Relaxed surfaces of LuLaTeO6 (P212121)

Miller indices refer to the conventional cell with roughly a = 9.2 Å, b = 5.4 Å, c = 10.1 Å. A slab's termination, or an adsorbate's site, needn't be the most stable one. Unless it was free, the lattice is the bulk crystal's, which may come from another functional.

A (112) slab (12 La, 12 Lu, 72 O and 12 Te atoms), relaxed in r2SCAN with the first 39 atoms held:
108
Lattice="10.709 0 0 -5.2418 13.7431 0 0 0 25.7567" pbc="T T F"
O -1.929 5.757 11.085
O -4.076 13.582 11.246
O 2.473 2.441 11.285
O 3.408 12.011 11.752
Lu 4.838 3.396 11.87
O 3.694 7.329 11.917
O 6.982 8.783 11.857
O 0.842 13.151 11.861
Te 2.702 0.672 12.035
O -0.035 10.377 12.007
O 7.043 3.047 12.138
Te 1.605 11.402 12.06
O 0.637 5.952 12.214
O 2.411 9.68 12.396
La 9.88 0.17 12.524
O 4.332 1.425 12.745
O 5.556 5.372 12.691
Lu 4.617 9.44 12.764
O 9.49 2.713 12.863
O 3.21 4.577 12.933
La 7.55 6.672 12.923
Lu 0.932 8.097 12.853
La 0.991 3.718 12.99
La -2.245 10.581 13
O -2.214 12.96 13.256
O 1.494 1.303 13.441
Te 4.019 6.223 13.462
O -1.194 8.106 13.532
O 7.915 0.887 13.907
Te 7.849 2.844 13.881
O 6.245 10.589 13.86
O 1.365 11.829 13.904
Lu 5.789 0.209 13.95
O 5.228 7.673 13.983
O 8.09 4.716 14.165
O 2.389 6.988 14.158
O 6.047 2.584 14.511
O 3.899 10.409 14.671
O 5.206 13.011 14.71
O 3.969 3.304 7.706
O 5.933 5.385 7.688
O 0.551 1.57 8.397
O 8.608 2.364 8.438
O 2.826 13.352 8.542
O 6.469 10.535 8.596
O -0.953 6.067 8.728
O -1.077 12.019 8.668
Te 9.57 0.787 8.763
Te 5.367 3.954 8.751
O 3.035 9.363 8.777
O 5.268 12.859 8.918
Lu 7.632 6.36 8.963
La 1.961 3.347 9.125
O -2.396 8.478 9.343
Lu 3.699 11.228 9.443
Lu -3.208 12.468 9.378
O 1.645 5.721 9.508
O 5.914 7.696 9.527
La -0.484 9.954 9.517
La 0.452 13.589 9.494
La 3.467 7.416 9.562
O 5.507 2.31 9.733
O 6.964 4.443 9.752
O 4.207 4.658 10.044
Te 6.742 9.362 10.023
O 1.514 11.324 10.105
O 3.519 0.069 10.437
Te -0.046 5.986 10.386
O -0.024 4.009 10.502
O 9.291 1.184 10.571
Lu 8.598 3.305 10.575
O 0.308 7.874 10.61
O -2.688 10.793 10.619
O 5.068 10.066 10.738
O 0.742 4.234 15.192
O -1.702 10.077 15.216
O 4.208 5.582 15.297
O 0.711 8.714 15.274
Lu 2.03 0.364 15.351
O 7.89 7.234 15.426
O 4.24 0.049 15.504
Te 5.462 11.222 15.505
Te -1.166 8.226 15.571
O 8.537 2.763 15.671
La 2.008 10.602 15.998
O -0.396 6.542 16.087
O -3.63 12.113 16.109
O 2.723 2.402 16.2
Lu 1.919 6.577 16.192
O 1.492 13.324 16.235
La 8.98 0.464 16.276
Lu 8.676 4.968 16.29
La 5.487 7.458 16.444
O 0.424 1.515 16.509
La 5.003 3.548 16.452
O 6.151 9.794 16.574
Te 1.119 3.328 16.758
O 4.165 11.855 16.795
O 6.611 5.067 16.948
O 3.305 7.949 16.872
Lu -2.218 10.825 17.145
Te -0.223 13.405 17.174
O 0.012 11.49 17.252
O 2.248 4.692 17.426
O -1.469 8.784 17.353
O -0.447 3.866 17.614
O 5.418 1.339 17.831
O -1.889 13.02 17.921

A (210) slab (12 La, 12 Lu, 72 O and 12 Te atoms), relaxed in r2SCAN with the first 40 atoms held:
108
Lattice="10.083 0 0 0 14.2304 0 0 0 26.256" pbc="T T F"
O 2.132 6.091 11.229
O 5.511 2.149 11.334
O 0.47 0.852 11.408
O 7.173 11.14 11.513
O 7.557 8.264 11.884
Te 6.139 9.604 12.057
O 7.951 14.209 12.085
O 3.157 0.96 12.176
Te 3.944 2.725 12.259
O 4.182 4.638 12.271
La 3.981 12.909 12.345
O 0.051 4.673 12.486
O 4.572 10.608 12.481
O 1.885 11.384 12.469
La 6.102 6.039 12.554
O 0.859 7.939 12.572
O 4.991 8.156 12.573
O 7.568 4.009 12.701
Lu 7.1 1.84 12.933
Lu 2.983 9.077 13.037
Lu 8.025 12.268 13.219
Lu 2.058 5.276 13.323
O 2.526 3.106 13.555
La 1.061 1.077 13.702
O 10.032 13.189 13.683
O 5.901 13.407 13.684
O 5.092 2.442 13.77
O 6.926 9.962 13.787
O 9.613 10.737 13.775
La 9.022 8.437 13.911
O 9.224 2.477 13.985
Te 8.986 4.39 13.997
O 8.198 6.155 14.08
O 2.91 7.136 14.17
Te 1.097 11.742 14.199
O 2.515 13.081 14.372
O 2.132 10.205 14.743
O 5.511 6.264 14.848
O 0.47 4.966 14.922
O 7.173 1.024 15.027
O 5.443 12.255 7.799
O 7.11 6.937 8.035
O 7.394 4.04 8.315
O 3.962 0.419 8.56
O 3.021 11.162 8.621
O 4.851 4.053 8.672
Te 6.183 5.456 8.689
O 8.15 10.242 8.752
O 4.584 6.512 8.891
La 3.894 8.748 8.945
Te 4.03 12.769 8.872
O 0.066 0.694 8.973
O 1.982 7.299 8.987
La 6.145 1.951 9.11
O 1.109 3.967 9.116
O 7.453 14.156 9.263
Lu 7.175 11.896 9.423
Lu 2.873 4.946 9.53
Lu 8.048 8.371 9.598
Lu 1.99 1.143 9.898
O 2.55 13.196 10.115
La 9.303 4.285 10.172
O 9.581 6.686 10.238
O 0.039 9.121 10.152
O 5.816 9.293 10.167
La 0.964 11.228 10.219
O 5.144 12.553 10.341
Te 8.962 0.33 10.407
O 6.84 5.595 10.398
O 9.24 12.637 10.403
O 8.168 2.093 10.551
O 3.03 2.97 10.59
Te 1.097 7.612 10.662
O 2.562 8.989 10.862
O 7.603 12.357 15.394
Te 6.139 13.734 15.594
O 8.071 4.145 15.666
O 3.126 5.022 15.704
Te 3.92 6.785 15.849
O 1.799 1.52 15.858
O 4.199 8.709 15.853
O 0.103 8.793 15.915
O 4.539 0.429 16.018
La 6.005 10.118 16.037
La 4.261 2.83 16.084
O 7.592 8.149 16.141
O 0.774 12.053 16.089
O 5.08 12.225 16.104
Lu 7.032 5.972 16.358
Lu 7.915 2.169 16.726
Lu 3.006 12.974 16.658
Lu 2.133 9.45 16.833
O 2.411 7.189 16.993
O 6.15 3.148 17.14
La 1.104 5.164 17.146
O 5.108 6.421 17.282
La 8.936 12.598 17.311
O 7.024 14.047 17.269
O 9.625 0.604 17.365
Te 9.071 8.576 17.384
O 3.109 11.103 17.504
Te 1.142 1.659 17.567
O 9.893 3.062 17.584
O 8.063 10.184 17.635
O 9.004 6.696 17.696
O 2.352 3.075 17.941
O 2.068 0.178 18.221
O 0.401 9.091 18.457

A (012) slab (12 La, 12 Lu, 72 O and 12 Te atoms), relaxed in r2SCAN:
108
Lattice="9.2417 0 0 0 14.7907 0 0 0 27.0356" pbc="T T F"
O 5.336 13.259 7.824
O 1.257 8.428 8.384
O 3.297 3.961 8.636
O 4.085 10.531 8.627
O 1.667 11.251 8.684
Lu 3.428 12.749 8.831
La 4.743 2.257 8.996
O 6.271 4.171 8.975
O 6.827 8.086 9.048
O 7.314 11.684 8.955
Te 2.476 9.583 9.114
La 4.498 5.945 9.203
O 3.596 0.139 9.295
O 6.584 0.436 9.311
Te 6.474 13.34 9.304
O 1.134 1.439 9.38
Lu 6.037 9.877 9.551
O 3.662 8.259 9.803
Lu 1.49 3.599 10.067
O 8.559 5.406 10.094
La 8.727 7.666 10.131
O 1.791 13.414 10.137
O 5.063 12.648 10.383
O 8.524 2.909 10.518
Te 2.178 0.458 10.572
Te 7.162 4.24 10.683
O 2.881 5.337 10.75
O 7.779 13.541 10.706
La 0.173 11.788 10.762
O 3.033 2.221 10.911
O 1.804 9.813 10.864
O 6.029 2.655 11.097
O 5.832 5.632 11.052
O 7.827 9.919 11.12
Lu 7.847 0.971 11.257
O 5.334 9.418 11.532
O 0.711 0.477 11.828
O 1.401 7.171 12.14
O 1.189 4.213 12.199
Lu 3.295 8.856 12.228
O 3.192 14.711 12.155
O 7.518 7.701 12.463
O 7.375 4.5 12.59
Te 2.46 5.6 12.572
O 6.259 0.237 12.685
Te 6.807 9.506 12.755
La 4.816 12.998 12.818
La 4.426 2.183 12.938
O 3.891 6.87 12.866
O 3.599 10.961 13.031
O 0.995 12.062 13.019
O 6.55 11.374 13.095
Lu 6.018 6.211 13.222
O 3.674 4.371 13.428
O 8.295 1.567 13.608
Lu 1.397 14.517 13.813
O 1.929 9.354 13.941
O 5.616 8.667 14.017
O 8.22 9.767 14.005
La 9.047 3.755 14.097
La 0.195 7.73 14.218
O 8.511 13.858 14.17
Te 2.186 11.222 14.28
O 2.755 1.438 14.445
O 1.638 5.701 14.351
Te 7.081 0.338 14.464
O 2.897 13.027 14.573
O 5.81 1.724 14.837
Lu 7.916 11.873 14.808
O 7.812 6.017 14.881
O 6.022 13.557 14.895
O 5.331 5.461 15.208
O 0.713 11.311 15.504
Lu 3.226 4.967 15.778
O 1.408 3.283 15.938
O 3.206 10.809 15.916
O 1.211 0.306 15.983
O 7.653 3.717 16.125
O 6.424 10.916 16.172
O 7.502 0.6 16.286
O 3.159 7.187 16.33
La 4.794 8.941 16.274
Te 2.541 1.698 16.353
O 3.904 3.028 16.518
Te 6.799 5.48 16.464
O 0.442 8.08 16.652
O 3.938 0.532 16.941
O 6.412 7.314 16.899
La 4.106 13.063 16.905
Lu 6.111 2.339 16.969
O 8.283 12.47 17.233
Lu 1.416 10.852 17.485
O 5.755 4.499 17.656
O 1.964 5.502 17.725
O 8.216 5.798 17.741
Te 1.853 7.389 17.732
La 9.118 14.783 17.832
Te 7.097 11.146 17.922
La 0.123 3.681 18.04
O 2.206 12.642 17.987
O 1.65 1.767 18.061
O 2.693 9.044 18.081
Lu 8.049 7.979 18.204
O 7.918 1.977 18.4
O 6.288 9.477 18.352
O 8.705 10.197 18.409
O 5.878 12.3 18.651
O 0.715 7.469 19.211

A (211) slab (16 La, 16 Lu, 96 O and 16 Te atoms), relaxed in r2SCAN with the first 59 atoms held:
144
Lattice="11.443 0 0 -5.1165 13.2788 0 0 0 28.7277" pbc="T T F"
O 0.329 7.917 11.987
O 7.193 0.666 12.109
O 0.17 11.936 12.13
O 9.835 1.567 12.268
Te 11.189 0.198 12.449
La 9.793 3.996 12.38
O -1.915 6.36 12.446
Te 5.321 0.562 12.467
O -2.399 8.801 12.497
O -4.469 11.774 12.516
O 4.839 2.426 12.557
La 1.665 10.066 12.56
O 5.369 9.598 12.826
Lu 2.415 2.175 12.851
Lu 1.951 6.07 12.886
O 2.971 8.104 12.883
La -2.187 11.152 12.881
Te 4.843 7.749 12.998
O 4.194 5.947 13.108
O 3.536 0.282 13.225
O 6.627 7.001 13.302
Te -1.026 7.779 13.362
La 5.94 4.351 13.455
O 4.776 12.659 13.622
O 0.636 1.158 13.838
O 2.236 4.1 13.932
O -0.311 9.49 13.992
Lu 8.213 0.727 14.142
O 7.917 2.938 14.076
O 0.272 6.632 14.216
O 5.97 0.508 14.272
O 2.767 11.025 14.456
O -1.438 4.454 14.718
Lu 5.19 10.738 14.716
O 4.877 8.146 14.892
O -1.927 7.765 15.066
O -2.23 11.34 15.305
O 2.728 2.08 15.448
O 4.634 4.089 15.427
O 7.277 4.991 15.586
La 7.234 7.42 15.698
O 9.532 1.918 15.834
Te 8.631 3.621 15.767
Te 2.762 3.985 15.785
O 6.97 9.783 15.764
O 6.486 12.225 15.815
La 4.224 0.211 15.878
O 2.281 5.849 15.875
O 2.811 13.022 16.144
La 0.371 1.297 16.199
Lu -0.143 5.599 16.169
Lu -0.607 9.494 16.204
O 0.413 11.527 16.201
Te 2.285 11.172 16.316
O 1.635 9.371 16.426
O 0.978 3.705 16.543
O 4.069 10.424 16.62
Te -3.584 11.202 16.68
La 3.382 7.775 16.774
O 8.191 4.107 7.875
O -1.56 11.271 8.134
Lu -1.194 3.575 8.336
O 10.204 1.497 8.414
O 3.158 1.371 8.634
O 2.973 4.621 8.734
O 2.505 8.549 8.676
O 4.547 10.422 8.717
O -1.79 8.644 8.904
O 2.12 12.068 8.89
La 1.109 0.679 8.986
O 0.195 5.455 8.997
O -4.175 11.409 9.043
O 5.568 4.779 9.237
Te -2.721 10.229 9.208
O 0.704 3.002 9.307
La 4.197 6.611 9.262
Te 2.785 10.331 9.275
Lu 4.397 2.699 9.625
Te 7.423 4.37 9.577
O 7.948 6.193 9.563
La 0.226 7.72 9.63
Lu -0.129 12.025 9.63
O 6.715 2.569 9.694
La 8.599 0.983 10.003
Te 1.576 4.491 10.016
O 0.978 10.098 10.036
O 9.182 3.495 10.149
O 7.452 9.242 10.295
O 4.825 0.667 10.609
O 2.258 6.259 10.622
O -1.781 10.989 10.626
Lu 5.723 10.605 10.752
O 5.321 12.764 10.787
O 2.853 3.437 11.041
O 3.443 10.425 11.019
O 5.282 7.592 11.102
O 1.135 1.019 11.389
Lu 7.724 7.268 11.385
O 7.315 4.69 11.528
O 0.586 4.608 11.671
O 7.385 2.839 17.023
O 9.549 4.538 17.202
O -0.334 7.476 17.284
O -2.872 12.884 17.376
O 5.271 6.338 17.475
O -2.293 10.021 17.487
O 5.354 1.221 17.648
O 3.395 3.865 17.618
Lu 5.654 4.174 17.577
Lu 7.763 0.893 18.048
O 7.331 7.894 17.986
O 2.292 11.648 18.216
O 6.964 11.116 18.401
O 0.502 1.768 18.509
O 2.036 7.487 18.614
O 9.757 0.081 18.675
O 4.668 8.548 18.821
O 0.197 5.447 18.869
La 4.633 10.905 19.007
O 7.001 5.382 19.129
Te 6.029 7.082 19.162
Te 0.18 7.385 19.166
O -0.185 9.279 19.167
La 1.756 3.691 19.25
O 8.957 2.309 19.436
Te 4.875 1.288 19.467
O 5.357 3.077 19.549
La 9.233 4.8 19.499
Lu -2.792 9.075 19.465
Lu -3.086 12.604 19.649
O -0.846 12.757 19.557
Te 10.61 1.429 19.771
O -1.622 7.142 19.777
O 3.045 1.638 19.886
O 6.558 0.561 19.977
La 0.858 11.101 20.04
O 4.615 6.428 20.26
Lu 3.091 7.955 20.412
O 6.931 8.057 20.484
O 2.922 10.087 20.502
O -2.55 10.856 20.501
O -0.298 3.036 20.615
O 0.069 0.107 20.712
O 1.017 7.372 20.872

A (101) slab (8 La, 8 Lu, 48 O and 8 Te atoms), relaxed in r2SCAN with the first 26 atoms held:
72
Lattice="5.4106 0 0 0 13.6776 0 0 0 29.2376" pbc="T T F"
O 0.693 8.937 12.049
O 0.431 6.134 12.072
Lu 3.977 2.425 12.515
O 2.971 8.119 13.041
O 2.593 4.539 13.196
O 0.066 3.841 13.368
O 2.639 10.672 13.375
La 1.192 12.718 13.439
O 4.979 0.779 13.691
La 4.219 6.234 13.826
Te 1.508 9.128 13.789
O 0.112 10.44 14.055
O 3.174 2.211 14.633
O 0.469 7.75 14.605
O 2.818 13.198 15.182
Te 4.214 0.833 15.449
La 1.514 3.727 15.412
O 2.274 9.182 15.547
La 3.897 10.92 15.799
O 2.771 6.12 15.87
O 5.345 12.967 15.862
O 5.298 5.422 16.042
O 0.265 1.842 16.197
Lu 1.272 7.536 16.723
O 3.398 1.024 17.188
O 3.137 3.827 17.166
O 3.462 9.562 7.736
O 2.72 6.957 8.491
O 2.234 2.821 8.742
La 1.695 11.113 8.738
Te 4.115 8.194 8.803
La 3.604 4.449 8.981
O 5.241 6.688 9.037
O 2.865 13.417 9.026
O 0.322 9.191 9.29
O 0.14 12.75 9.319
Lu 1.484 1.246 9.929
O 3.24 11.221 10.361
Lu 1.397 7.393 10.472
O 3.352 8.52 10.485
Te 4.04 13.018 10.485
O 2.209 5.285 10.567
O 4.814 1.079 10.804
O 5.074 3.782 10.813
O 1.977 2.648 11.584
O 2.581 13.672 11.62
Te 1.161 4.374 11.874
O 4.978 12.085 11.881
Lu 4.168 9.979 11.975
Lu 1.462 13.659 17.263
Te 3.866 5.587 17.364
O 2.272 11.554 17.356
O 5.286 9.966 17.617
O 4.683 7.313 17.653
O 2.368 6.179 18.425
O 2.109 8.882 18.433
O 4.914 4.676 18.67
O 0.647 1.441 18.753
Lu 4.102 2.568 18.766
Te 1.334 10.621 18.753
O 0.535 12.418 18.876
Lu 4.19 8.715 19.309
O 3.027 0.77 19.947
O 2.845 10.889 19.919
O 2.536 3.273 20.201
O 0.16 10.222 20.212
La 0.899 5.512 20.256
Te 1.409 1.767 20.434
O 4.939 7.14 20.495
La 4.4 12.526 20.5
O 0.015 3.004 20.746
O 0.756 0.399 21.502

A (100) slab (8 La, 8 Lu, 48 O and 8 Te atoms), relaxed in r2SCAN:
72
Lattice="5.4106 0 0 0 10.083 0 0 0 33.5982" pbc="T T F"
La 4.187 3.974 8.116
O 0.677 7.231 8.336
O 3.437 10.008 8.504
O 3.107 6.011 8.553
O 5.332 2.029 8.956
Lu 4.242 8.066 9.129
O 2.844 2.63 9.248
O 0.602 4.61 9.193
Te 1.53 6.238 9.696
Te 3.933 1.101 9.895
O 4.902 9.633 10.503
O 2.621 7.61 10.551
Lu 1.256 2.94 10.745
O 0.086 6.914 10.828
O 2.239 5.021 11.003
O 2.39 0.881 11.054
O 4.68 2.137 11.393
La 1.217 9.111 11.973
La 3.858 6.121 12.467
O 1.96 2.903 12.921
O 5.083 4.198 13.166
O 4.992 0.083 13.345
Lu 3.955 2.081 13.503
O 2.822 8.191 13.525
O 5.326 7.583 13.905
O 2.18 5.513 14.012
Te 1.165 3.932 14.353
Te 4.188 9 14.632
O 3.097 0.464 14.897
O 0.04 2.519 15.108
O 2.579 3.156 15.419
Lu 1.403 7.077 15.474
O 0.427 5.068 15.717
O 0.203 9.231 15.907
O 3.344 7.968 16.026
La 1.487 1.066 16.539
La 4.192 3.976 17.059
O 0.638 7.157 17.572
O 2.908 5.894 17.692
O 3.132 10.057 17.881
Lu 4.108 8.047 18.124
O 5.284 1.886 18.179
O 2.745 2.523 18.49
O 0.391 4.578 18.701
Te 1.483 6.125 18.966
Te 3.87 1.11 19.245
O 4.885 9.612 19.587
O 2.621 7.542 19.693
Lu 1.25 2.961 20.095
O 0.117 6.933 20.073
O 2.287 4.959 20.253
O 2.377 0.844 20.433
O 4.665 2.138 20.677
La 1.153 9.004 21.131
La 3.923 6.014 21.626
O 1.975 2.905 22.205
O 5.095 4.161 22.544
O 4.944 0.021 22.595
O 2.791 8.211 22.77
Lu 3.961 2.102 22.854
O 5.326 7.514 23.048
O 2.196 5.492 23.096
Te 1.227 3.941 23.704
Te 4.235 8.886 23.903
O 3.307 0.431 24.406
O 0.138 2.412 24.35
Lu 1.537 7.058 24.47
O 2.627 3.012 24.643
O 0.402 9.113 25.045
O 0.732 5.117 25.095
O 3.383 7.894 25.262
La 1.482 1.067 25.482

A (112) slab (12 La, 12 Lu, 72 O and 12 Te atoms), relaxed in r2SCAN with the first 39 atoms held:
108
Lattice="10.709 0 0 -5.2418 13.7431 0 0 0 25.9561" pbc="T T F"
O -1.929 5.757 11.085
O -4.076 13.582 11.246
O 2.473 2.441 11.285
O 3.408 12.011 11.752
Lu 4.838 3.396 11.87
O 3.694 7.329 11.917
O 6.982 8.783 11.857
O 0.842 13.151 11.861
Te 2.702 0.672 12.035
O -0.035 10.377 12.007
O 7.043 3.047 12.138
Te 1.605 11.402 12.06
O 0.637 5.952 12.214
O 2.411 9.68 12.396
La 9.88 0.17 12.524
O 4.332 1.425 12.745
O 5.556 5.372 12.691
Lu 4.617 9.44 12.764
O 9.49 2.713 12.863
O 3.21 4.577 12.933
La 7.55 6.672 12.923
Lu 0.932 8.097 12.853
La 0.991 3.718 12.99
La -2.245 10.581 13
O -2.214 12.96 13.256
O 1.494 1.303 13.441
Te 4.019 6.223 13.462
O -1.194 8.106 13.532
O 7.915 0.887 13.907
Te 7.849 2.844 13.881
O 6.245 10.589 13.86
O 1.365 11.829 13.904
Lu 5.789 0.209 13.95
O 5.228 7.673 13.983
O 8.09 4.716 14.165
O 2.389 6.988 14.158
O 6.047 2.584 14.511
O 3.899 10.409 14.671
O 5.206 13.011 14.71
O 3.9 2.204 8.229
O 8.699 2.284 8.292
O 0.599 1.37 8.395
O 2.815 13.287 8.506
Te 5.426 3.397 8.553
O 6.467 10.504 8.562
O -0.794 6.168 8.717
O 2.941 9.339 8.738
O -1.104 11.954 8.668
Te 9.568 0.701 8.757
O 5.224 12.761 9
La 1.982 3.163 9.109
O 7.074 4.517 9.243
Lu 7.864 6.431 9.199
O -2.338 8.562 9.409
Lu 3.646 11.203 9.437
Lu -3.227 12.489 9.363
O 5.977 7.667 9.463
La -0.424 9.942 9.499
La 0.408 13.572 9.463
O 1.775 5.638 9.57
La 3.472 7.463 9.594
O 4.339 4.345 9.811
O 6.042 2.213 9.908
Te 6.733 9.377 10.015
O 1.508 11.327 10.107
Lu 8.44 3.271 10.415
Te 0.069 5.942 10.376
O 3.524 0.032 10.464
O 9.245 1.179 10.54
O -0.087 3.994 10.456
O 0.419 7.843 10.596
O 4.989 9.945 10.682
O -2.793 10.841 10.655
O 0.517 4.156 15.179
O 0.691 8.763 15.168
O -1.714 10.099 15.218
O 4.289 5.578 15.276
Lu 2.016 0.363 15.353
O 7.921 7.245 15.389
O 4.229 0.095 15.496
Te -1.141 8.261 15.543
Te 5.453 11.208 15.505
O 8.515 2.75 15.683
La 1.968 10.665 16.042
O 2.692 2.467 16.145
O -0.375 6.573 16.065
O -3.645 12.111 16.108
Lu 1.886 6.69 16.245
La 8.984 0.459 16.275
Lu 8.762 4.925 16.27
O 1.468 13.358 16.267
La 5.015 3.548 16.423
La 5.758 7.346 16.405
O 0.429 1.5 16.543
O 6.166 9.775 16.565
Te 1.074 3.335 16.74
O 4.167 11.856 16.799
O 6.678 5.085 16.923
O 3.602 7.764 17.126
Lu -2.247 10.835 17.149
Te -0.264 13.448 17.176
O 2.161 4.762 17.335
O 2.359 8.514 17.327
O -1.483 8.781 17.327
O -0.04 11.534 17.271
O -0.466 3.841 17.663
O 5.364 1.389 17.827
O -1.948 13.076 17.887

A (011) slab (12 La, 12 Lu, 72 O and 12 Te atoms), relaxed in r2SCAN with the first 42 atoms held:
108
Lattice="9.2417 0 0 0 11.443 0 0 0 29.8212" pbc="T T F"
O 3.274 7.435 12.127
La 4.358 9.793 12.167
O 1.692 2.247 12.466
O 6.313 7.917 12.588
La 8.979 0.371 12.886
O 7.894 2.728 12.926
O 8.284 9.532 13.079
La 4.883 5.94 13.17
O 5.4 2.236 13.321
O 0.957 5.325 13.891
Lu 1.343 7.749 13.866
O 2.76 9.528 13.91
Lu 3.278 1.951 14.008
O 3.523 4.194 14.075
O 5.719 10.005 14.123
Te 7.051 8.631 14.255
O 6.482 4.634 14.354
Te 6.811 2.762 14.529
O 8.463 7.334 14.484
O 1.347 0.329 14.709
O 7.55 0.978 14.855
O 2.929 6.627 14.966
O 5.968 7.277 15.112
O 3.842 0.272 15.337
Te 2.19 4.843 15.292
O 1.861 2.971 15.467
Te 2.43 10.417 15.567
O 8.144 3.412 15.747
O 1.098 9.044 15.698
Lu 7.898 5.655 15.813
O 5.578 2.281 15.93
O 7.381 9.52 15.911
Lu 5.964 11.3 15.955
O 0.779 5.369 16.5
La 0.263 1.665 16.651
O 3.663 9.516 16.743
O 3.274 4.877 16.895
La 4.358 7.234 16.935
O 1.692 11.132 17.234
O 6.313 5.358 17.355
O 7.894 0.17 17.694
La 8.979 9.256 17.654
O 6.574 10.172 7.818
O 5.549 4.8 8.407
O 8.804 0.308 8.541
La 8.392 2.632 8.497
O 8.27 4.989 8.508
La 5.009 8.641 8.557
O 6.309 1.315 8.963
O 2.621 0.525 9.135
O 3.536 6.86 9.172
O 0.961 8.013 9.2
Lu 1.141 10.297 9.345
Te 7.145 11.09 9.356
Lu 3.738 4.726 9.547
O 6.602 7.23 9.471
Te 6.849 5.327 9.686
O 1.018 2.653 9.99
O 8.375 9.777 9.991
O 3.029 9.203 10.157
O 5.745 10.037 10.247
O 7.27 3.5 10.334
O 3.755 2.774 10.408
Te 2.203 7.429 10.473
Te 2.377 1.464 10.74
O 1.963 5.526 10.65
O 5.303 5.116 10.961
O 7.319 0.529 11.117
Lu 5.826 2.109 11.162
O 7.952 5.878 11.161
Lu 7.982 8.07 11.153
O 1.245 11.386 11.189
O 0.803 7.828 11.771
O 3.788 0.718 11.882
La 0.254 4.223 11.87
O 8.409 6.887 17.939
La 4.875 3.383 17.951
O 5.424 11.22 18.051
O 5.866 7.663 18.633
O 3.331 1.728 18.66
Lu 1.205 5.496 18.659
O 2.699 7.076 18.705
Lu 3.361 10.979 18.668
O 0.682 2.49 18.861
Te 6.998 6.142 19.081
O 6.584 2.08 19.171
Te 6.824 0.177 19.348
O 8.376 4.831 19.413
O 2.649 4.105 19.487
O 1.124 9.011 19.575
O 7.65 9.846 19.665
O 5.639 4.953 19.831
O 3.754 9.271 19.831
Te 2.228 2.278 20.136
Lu 8.359 2.88 20.275
O 1.981 0.376 20.35
Te 2.525 7.958 20.465
Lu 5.762 8.752 20.476
O 8.156 0.745 20.649
O 5.582 11.036 20.621
O 7.242 7.08 20.686
O 1.688 6.291 20.858
O 3.649 2.617 21.313
La 3.771 4.974 21.324
O 4.183 7.298 21.28
La 0.388 10.408 21.264
O 0.928 2.805 21.414
O 1.953 8.876 22.003

A (210) slab (12 La, 12 Lu, 72 O and 12 Te atoms), relaxed in r2SCAN with the first 39 atoms held:
108
Lattice="10.083 0 0 0 14.2304 0 0 0 26.0763" pbc="T T F"
O 2.132 6.091 11.229
O 5.511 2.149 11.334
O 0.47 0.852 11.408
O 7.173 11.14 11.513
O 7.557 8.264 11.884
Te 6.139 9.604 12.057
O 7.951 14.209 12.085
O 3.157 0.96 12.176
Te 3.944 2.725 12.259
O 4.182 4.638 12.271
La 3.981 12.909 12.345
O 0.051 4.673 12.486
O 4.572 10.608 12.481
O 1.885 11.384 12.469
La 6.102 6.039 12.554
O 0.859 7.939 12.572
O 4.991 8.156 12.573
O 7.568 4.009 12.701
Lu 7.1 1.84 12.933
Lu 2.983 9.077 13.037
Lu 8.025 12.268 13.219
Lu 2.058 5.276 13.323
O 2.526 3.106 13.555
La 1.061 1.077 13.702
O 10.032 13.189 13.683
O 5.901 13.407 13.684
O 5.092 2.442 13.77
O 6.926 9.962 13.787
O 9.613 10.737 13.775
La 9.022 8.437 13.911
O 9.224 2.477 13.985
Te 8.986 4.39 13.997
O 8.198 6.155 14.08
O 2.91 7.136 14.17
Te 1.097 11.742 14.199
O 2.515 13.081 14.372
O 2.132 10.205 14.743
O 5.511 6.264 14.848
O 0.47 4.966 14.922
O 5.527 12.239 7.83
O 7.107 6.865 7.899
O 7.403 4.018 8.447
O 9.052 10.979 8.488
O 4.017 0.399 8.553
O 7.976 9.977 8.641
O 3.098 11.145 8.591
O 4.868 4.04 8.725
Te 6.177 5.451 8.673
O 4.571 6.502 8.838
La 3.896 8.747 8.939
Te 4.09 12.753 8.88
O 0.096 0.605 8.991
O 1.969 7.298 8.982
La 6.165 1.902 9.126
O 1.119 3.963 9.096
O 7.492 14.112 9.272
Lu 7.249 11.888 9.405
Lu 2.873 4.94 9.533
Lu 8.021 8.07 9.683
Lu 2.011 1.096 9.913
O 10.035 9.057 10.148
La 0.901 11.212 10.063
O 2.586 13.168 10.092
La 9.341 4.214 10.196
O 5.822 9.248 10.169
O 6.888 5.881 10.335
O 9.602 6.615 10.268
Te 8.982 0.297 10.437
O 5.201 12.584 10.357
O 8.181 2.063 10.536
O 3.02 2.963 10.592
O 9.265 12.638 10.592
Te 1.098 7.612 10.658
O 2.534 8.991 10.852
O 7.129 1.081 14.997
O 7.554 12.412 15.37
O 8.063 4.073 15.607
Te 6.097 13.786 15.584
O 3.095 5.025 15.653
O 1.799 1.546 15.85
Te 3.916 6.765 15.853
O 4.212 8.699 15.859
O 4.499 0.489 15.999
La 6.042 10.188 16.043
La 4.216 2.887 16.072
O 0.784 12.059 16.074
O 5.041 12.284 16.144
O 7.439 8.088 16.228
Lu 6.951 5.744 16.447
O 0.037 8.85 16.427
Lu 7.877 2.178 16.733
Lu 2.227 9.433 16.703
Lu 2.963 12.987 16.671
O 2.386 7.199 16.988
O 6.168 3.399 17.076
La 0.986 5.194 17.142
O 6.983 14.147 17.247
O 9.606 0.615 17.294
O 5.02 6.345 17.317
La 8.882 12.576 17.258
O 8.951 6.39 17.45
O 7.949 10.384 17.48
O 3.013 11.095 17.548
Te 1.108 1.667 17.551
O 9.844 3.058 17.604
Te 8.716 8.417 17.606
O 2.321 3.068 17.95
O 2.024 0.175 18.21
